Relaxed structures from a DFT study of amorphous Ti42C17N41

They can include metastable forms and reference structures, such as a clean host or a free molecule. Learned potentials proposed many of the starting structures, and made any amorphous part.

A host's cell (C20N50Ti50), relaxed in r2SCAN with forces of up to 0.17 eV/Å left:
120
Lattice="10.6567 0.1542 0.1305 0.1505 11.0465 0.1029 0.1303 0.1061 10.8337" pbc="T T T"
N 5.669 1.54 0.083
N 3.025 1.28 0.276
Ti 3.031 3.32 0.394
Ti 1.111 8.075 0.389
Ti 3.84 9.35 0.668
Ti 6.463 7.606 0.776
Ti 8.96 9.05 0.849
N 0.372 0.441 0.87
C 8.221 3.024 0.903
N 9.556 2.872 1.009
Ti 6.313 3.309 1
C 10.001 5.714 1.226
N 6.493 5.554 1.255
C 3.114 7.54 1.42
C 4.532 7.466 1.373
N 8.504 10.932 1.376
N 4.313 4.075 1.561
Ti 4.614 0.837 1.723
N 1.641 3.163 1.665
Ti 1.864 1.119 1.936
N 8.078 7.741 1.944
N 5.886 10.159 1.955
N 10.661 9.065 2.064
N 3.262 10.328 2.246
Ti 10.589 4.051 2.392
N 10.409 6.165 2.394
Ti 8.035 5.819 2.46
C 2.397 7.009 2.464
N 6.22 1.772 2.65
Ti 10.149 10.947 2.656
Ti 5.162 5.563 2.822
Ti 1.713 9.09 3.114
N 3.407 1.746 3.223
Ti 2.851 3.809 3.215
Ti 7.232 10.886 3.226
C 3.063 6.012 3.288
N 8.797 4.203 3.417
Ti 7.832 2.559 3.508
Ti 9.428 8.117 3.462
Ti 4.84 9.14 3.493
N 8.961 1.155 3.729
N 1.032 11.072 3.75
Ti 0.996 6.121 3.775
N 0.931 4.032 4.079
Ti 5.103 2.177 4.194
C 6.697 6.254 4.152
C 5.846 7.476 4.311
N 8.751 9.676 4.34
N 4.602 4.115 4.44
Ti 2.691 0.292 4.458
N 0.546 7.939 4.492
N 2.891 6.254 4.645
C 8.004 6.854 4.582
N 3.148 9.324 4.76
C 5.736 10.864 4.787
Ti 9.655 4.545 5.091
Ti 10.382 1.263 5.162
N 6.836 2.575 5.271
C 4.644 0.611 5.524
Ti 6.404 4.461 5.459
C 5.377 7.968 5.531
Ti 7.249 9.074 5.595
Ti 2.234 7.792 5.698
C 8.527 6.433 5.827
N 1.705 1.373 5.864
Ti 1.311 3.345 5.933
Ti 10.254 9.388 5.904
Ti 3.654 5.013 5.981
N 9.942 2.975 6.159
N 0.333 5.404 6.267
Ti 4.553 9.668 6.308
N 8.174 5.227 6.415
Ti 6.321 0.987 6.587
C 9.387 7.301 6.657
N 9.918 11.248 6.776
N 1.462 9.298 6.875
Ti 3.481 1.652 6.959
N 8.841 8.524 7.02
N 5.411 5.033 7.077
C 10.59 6.648 7.131
N 2.912 3.616 7.158
N 6.685 10.146 7.234
N 2.885 6.622 7.325
Ti 1.122 0.185 7.402
Ti 4.885 7.03 7.416
Ti 9.741 4.508 7.825
Ti 9.337 1.841 7.861
N 5.352 1.962 8.048
N 4.295 8.813 8.025
C 0.603 9.166 7.952
N 2.81 0.598 8.384
N 8.24 3.455 8.442
Ti 4.6 3.817 8.389
N 6.665 7.292 8.351
Ti 7.136 5.292 8.494
Ti 2.422 8.324 8.545
Ti 9.287 9.954 8.535
Ti 2.034 5.353 8.624
C 0.244 2.812 8.786
Ti 6.154 9.165 8.825
C 0.292 1.457 9.019
Ti 10.298 7.314 9.106
C 8.179 0.694 9.248
N 0.513 4.028 9.247
N 8.909 5.903 9.232
Ti 6.937 2.345 9.331
C 5.973 6.898 9.454
Ti 4.406 0.935 9.607
N 1.482 6.86 9.689
N 6.05 4.142 9.811
N 3.399 4.715 9.784
Ti 1.716 0.315 10.124
N 5.159 10.273 10.107
N 10.173 8.87 10.201
N 2.324 9.459 10.316
N 7.513 9.106 10.351
Ti 5.102 5.593 10.649
Ti 9.421 4.683 10.66
Ti 9.527 1.283 10.899
Ti 7.033 10.905 11.007

A host's cell (C20N50Ti50), relaxed in r2SCAN with forces of up to 0.12 eV/Å left:
120
Lattice="11.472 -0.1174 -0.0267 -0.1136 10.5788 -0.0063 -0.0261 -0.0062 10.5821" pbc="T T T"
Ti 2.174 4.31 0.009
Ti 10.573 0.886 0.167
Ti 2.337 7.383 0.21
N 6.33 9.128 0.411
N 6.464 6.048 0.522
N 8.602 0.15 0.824
N 0.886 0.866 0.837
Ti 11.141 6.028 0.798
N 3.817 3.496 0.895
N 6.312 2.019 0.961
N 9.087 5.02 0.987
N 10.025 7.615 1.135
Ti 5.277 7.563 1.345
C 4.208 0.133 1.452
Ti 6.628 0.129 1.526
N 10.165 2.39 1.457
N 3.622 6.267 1.593
Ti 5.168 4.906 1.65
Ti 8.713 8.863 1.779
N 1.375 3.968 1.872
N 1.167 6.931 1.856
C 3.921 9.312 1.901
Ti 1.98 10.303 1.885
C 5.561 2.192 2.051
Ti 7.785 5.981 2.213
C 4.622 1.161 2.444
Ti 0.649 2.277 2.385
Ti 9.257 0.969 2.656
Ti 9.817 3.955 2.745
N 5.729 3.334 2.785
Ti 3.157 3.416 2.771
C 3.392 5.592 2.799
Ti 11.189 7.868 2.839
N 10.024 9.681 2.912
N 5.886 6.195 3.032
Ti 2.728 7.579 2.996
N 10.738 5.821 3.119
C 4.607 8.796 3.081
C 2.278 1.496 3.261
N 8.223 7.539 3.304
N 1.293 9.193 3.302
C 7.358 10.308 3.39
Ti 1.132 5.218 3.451
C 3.677 1.452 3.622
N 8.31 4.859 3.78
N 8.862 2.403 3.965
N 11.41 3.339 4.029
Ti 6.281 7.838 4.098
Ti 6.964 3.517 4.272
Ti 11.308 10.205 4.341
Ti 5.279 0.028 4.386
C 4.015 8.664 4.39
Ti 9.383 6.283 4.52
Ti 4.627 5.662 4.627
Ti 8.85 8.989 4.584
N 1.779 6.694 4.672
C 6.976 9.75 4.691
N 6.191 1.765 4.95
C 2.94 4.154 4.93
N 10.929 8.15 4.902
Ti 7.941 1.103 5.151
Ti 1.197 2.372 5.247
Ti 1.615 8.481 5.272
Ti 4.481 2.494 5.477
Ti 9.972 3.385 5.516
N 5.71 4.281 5.517
N 9.841 -0.017 5.665
N 1.222 0.128 5.795
N 5.721 7.077 5.812
N 10.363 5.331 6.008
N 8.648 7.545 6.118
N 4.564 0.166 6.242
C 2.595 3.684 6.258
Ti 4.511 8.601 6.394
N 8.178 3.064 6.478
Ti 2.352 5.835 6.507
N 11.245 2.392 6.598
C 9.179 0.421 6.713
C 2.756 2.342 6.697
Ti 10.527 7.543 6.719
Ti 2.728 0.383 7.001
C 11.095 5.323 7.068
C 2.647 8.329 7.122
Ti 11.204 0.361 7.228
Ti 6.652 4.049 7.196
N 1.426 7.63 7.208
Ti 7.071 7.416 7.277
Ti 5.519 0.464 7.871
N 5.421 2.746 7.876
N 6.032 9.05 7.882
Ti 8.669 1.876 8.045
N 3.732 5.571 7.967
N 10.713 9.031 8.002
N 6.54 5.729 8.239
Ti 3.536 3.511 8.296
N 1.309 0.348 8.435
Ti 0.303 3.224 8.445
Ti 0.662 5.977 8.693
Ti 1.098 8.915 8.716
C 2.623 5.577 8.81
N 7.175 0.893 8.936
N 4.026 0.462 8.991
N 10.368 1.911 9.133
N 8.288 7.545 9.081
N 7.98 3.62 9.297
N 2.002 2.792 9.4
Ti 7.278 9.44 9.388
Ti 4.919 5.89 9.506
Ti 6.409 2.547 9.668
Ti 7.814 5.728 9.785
Ti 9.927 8.26 9.803
Ti 2.276 0.882 9.895
N 0.36 7.448 9.898
N -0.051 4.573 9.974
N 4.255 7.561 10.118
Ti 4.235 9.52 10.285
Ti 9.731 3.553 10.438
C 4.397 3.938 10.362
N 2.194 9.343 10.424
C 9.062 9.92 10.452

A host's cell (C20N50Ti50), relaxed in r2SCAN with forces of up to 0.13 eV/Å left:
120
Lattice="10.9506 0.1776 0.0427 0.1774 10.6365 -0.1663 0.0452 -0.1648 11.0493" pbc="T T T"
Ti 6.346 2.014 0.274
N 10.814 3.182 0.373
Ti 4.362 10.372 0.375
N 10.545 0.596 0.505
N 2.378 1.022 0.457
N 6.777 6.106 0.676
N 0.492 8.404 0.705
N 8.586 8.986 0.659
N 4.22 4.172 0.915
Ti 7.946 4.461 0.969
N 5.83 8.866 1.072
Ti 9.17 2 1.176
N 1.2 5.872 1.207
Ti 3.739 2.32 1.355
Ti 0.932 1.852 1.532
N 4.035 6.805 1.618
Ti 10.032 9.862 1.566
Ti 10.701 4.713 1.665
N 5.282 0.972 1.76
N 7.135 2.791 1.874
Ti 7.713 7.444 1.887
Ti 2.849 5.045 1.969
Ti 7.162 10.267 1.988
Ti 5.511 5.525 2.104
N 9.253 6.259 2.126
Ti 0.134 7.139 2.344
N 3.522 9.853 2.402
N 8.8 0.64 2.628
N 9.244 3.6 2.648
C 2.427 3.025 2.729
C 6.72 3.787 2.735
Ti 4.633 8.324 2.743
C 1.254 3.784 2.9
N 6.652 6.529 3.333
N 7.613 8.967 3.317
N 10.644 9.045 3.338
Ti 1.815 9.295 3.279
N 0.571 1.016 3.364
Ti 4.438 0.633 3.531
C 3.332 2.282 3.539
N 4.019 5.007 3.625
Ti 8.193 5.134 3.591
Ti 7.834 2.009 3.728
C 0.626 4.814 3.716
C 1.793 7.258 3.756
Ti 10.517 3.152 4.068
C 6.649 9.573 4.085
C 6.562 0.359 4.229
C 0.952 6.169 4.204
C 3.065 7.812 4.159
Ti 5.083 3.42 4.289
Ti 10.129 0.117 4.468
N 5.59 8.824 4.61
C 5.995 1.562 4.676
Ti 1.903 1.181 4.915
Ti 3.237 5.993 5.011
N 9.255 1.877 5.097
N 1.346 9.977 5.069
Ti 6.437 6.875 5.284
Ti 0.343 8.077 5.336
C 9.054 4.703 5.533
N 3.682 0.391 5.636
C 7.67 5.089 5.598
C 0.863 2.725 5.727
Ti 3.885 9.133 5.668
Ti 11.015 5.205 5.899
N 4.787 6.361 6.112
N 4.847 3.557 6.211
N 10.098 9.74 6.167
Ti 5.035 1.585 6.502
N 0.836 1.676 6.742
N 2.126 5.232 6.691
N 10.434 7.012 6.786
N 7.383 7.782 6.843
Ti 9.857 2.638 6.853
N 1.869 8.387 7.006
Ti 6.68 3.938 7.147
Ti 0.842 10.221 7.101
Ti 8.616 6.14 7.158
N 6.652 0.781 7.367
Ti 1.586 3.433 7.502
Ti 3.954 4.765 7.485
Ti 9.33 8.671 7.542
N 4.663 8.927 7.466
C 6.904 2.027 7.588
Ti 6.585 9.6 7.72
N 10.84 4.27 7.849
Ti 1.341 6.699 7.82
Ti 5.316 7.061 7.912
N 8.272 4.49 8.354
N 9.595 1.545 8.504
N 5.583 5.008 8.524
Ti 3.094 8.829 8.542
N 3.146 3.299 8.67
N 8.157 9.602 8.825
N 1.954 10.526 8.784
C 3.423 6.688 8.927
N 10.712 9.187 9.018
N 8.87 6.75 9.248
Ti 8.254 2.773 9.359
Ti 10.033 5.112 9.368
C 4.633 0.659 9.53
Ti 2.809 1.484 9.516
N 0.516 6.326 9.618
N 6.224 7.482 9.562
C 5.638 10.236 9.647
Ti 9.397 0.183 9.729
Ti 7.11 5.666 9.7
N 3.512 5.904 10.047
Ti 4.685 3.895 10.061
Ti 10.11 7.915 10.24
C 4.575 1.806 10.408
Ti 7.021 8.983 10.391
N 6.747 3.613 10.499
N 3.087 8.662 10.643
Ti 1.479 9.933 10.633
N 8.043 1.14 10.744
C 9.766 3.662 10.889
Ti 1.874 6.89 10.876
Ti 4.673 7.435 10.891

A host's cell (C20N50Ti50), relaxed in r2SCAN with forces of up to 0.16 eV/Å left:
120
Lattice="10.8793 0.1731 -0.1257 0.1736 10.8803 -0.1732 -0.1271 -0.1739 11.0899" pbc="T T T"
C 9.802 4.523 -0.069
Ti 3.758 5.284 0.111
N 0.305 0.53 0.238
N 8.448 1.074 0.17
N 5.897 2.229 0.308
Ti 1.383 6.977 0.534
N 1.868 8.922 0.516
Ti 3.957 2.421 0.574
N 5.616 5.937 0.689
Ti 2.346 10.893 0.717
Ti 6.31 7.73 0.802
Ti 9.305 7.701 0.843
N 9.642 9.575 0.848
Ti 6.428 4.2 0.912
N 6.614 10.098 0.91
C 9.417 5.01 1.175
Ti 6.973 1.211 1.528
Ti 9.857 0.445 1.571
N 3.03 6.484 1.632
N 4.006 10.349 1.618
C 4.211 3.979 1.815
Ti 3.321 8.494 1.858
N 2.433 1.779 1.972
C 10.353 4.966 2.187
N 0.242 7.34 2.154
N 7.884 7.391 2.213
N 0.77 4.647 2.504
Ti 4.722 5.968 2.566
N 5.238 7.963 2.594
Ti 5.688 9.938 2.622
C 8.458 2.214 2.652
Ti 8.303 5.654 2.803
N 5.49 1.155 2.966
Ti 2.472 3.375 3
N 6.654 4.654 3.093
C 10.684 7.743 3.175
N 9.39 2.626 3.297
Ti 1.807 6.568 3.341
N 10.494 10.953 3.343
Ti 3.507 0.743 3.393
Ti 5.443 2.992 3.437
N 2.468 8.456 3.568
N 7.362 10.209 3.752
Ti 7.829 8.294 3.998
Ti 10.669 4.731 4.214
Ti 1.071 9.612 4.239
N 3.772 2.648 4.36
N 4.662 10.131 4.432
C 3.733 6.129 4.532
Ti 10.842 1.736 4.603
N 1.279 3.186 4.691
N 8.838 5.969 4.712
Ti 4.866 8.109 4.71
Ti 8.9 10.705 4.834
N 1.896 0.351 4.914
Ti 5.931 0.583 5.143
Ti 7.223 4.469 5.13
N 1.007 5.94 5.132
N 6.481 2.593 5.187
Ti 10.36 7.415 5.229
N 6.618 7.593 5.177
C 4.56 5.535 5.377
N 9.154 8.981 5.378
Ti 2.437 2.083 5.796
N 10.234 3.768 5.912
N 9.77 1.117 6.033
Ti 2.312 7.249 6.04
N 0.988 8.741 5.962
Ti 3.479 10.37 6.017
C 5.464 5.071 6.198
Ti 4.873 3.029 6.39
C 8.992 3.764 6.445
N 7.233 0.29 6.496
N 4.294 1.069 6.556
Ti 1.308 4.487 6.55
Ti 7.973 6.759 6.565
C 4.163 8.368 6.635
Ti 7.644 2.245 6.879
N 2.97 3.399 7.193
C 8.115 4.611 7.177
Ti 10.543 2.324 7.432
C 9.884 7.239 7.382
Ti 10.675 9.347 7.396
N 2.204 6.133 7.512
C 3.562 8.982 7.662
C 1.65 1.107 7.931
N 7.055 8.183 7.868
Ti 7.454 10.047 7.902
N 5.804 2.702 8.094
Ti 6.304 4.863 8.242
C 6.659 6.979 8.215
C 0.433 4.286 8.345
C 0.537 0.411 8.486
Ti 3.577 1.774 8.474
N 8.632 2.071 8.665
Ti 2.836 4.673 8.754
Ti 0.621 6.557 8.803
Ti 4.64 7.345 8.797
N 1.029 8.547 8.819
Ti 2.328 10.032 8.811
N 9.227 9.765 8.992
Ti 8.924 4.043 9.121
Ti 8.801 7.758 9.067
N 4.521 5.487 9.203
C 0.15 3.328 9.292
N 6.427 10.618 9.342
Ti 9.603 0.763 9.734
Ti 6.813 2.155 9.7
Ti 1.307 1.74 10.098
N 3.1 3.137 10.14
N 7.176 4.02 10.072
N 1.974 5.752 10.207
N 10.382 7.242 10.324
N 3.083 0.398 10.356
C 10.635 3.577 10.505
N 4.782 8.267 10.495
Ti 0.111 9.085 10.572
N 7.731 7.79 10.692
Ti 7.887 9.868 10.717
Ti 4.982 10.125 10.662
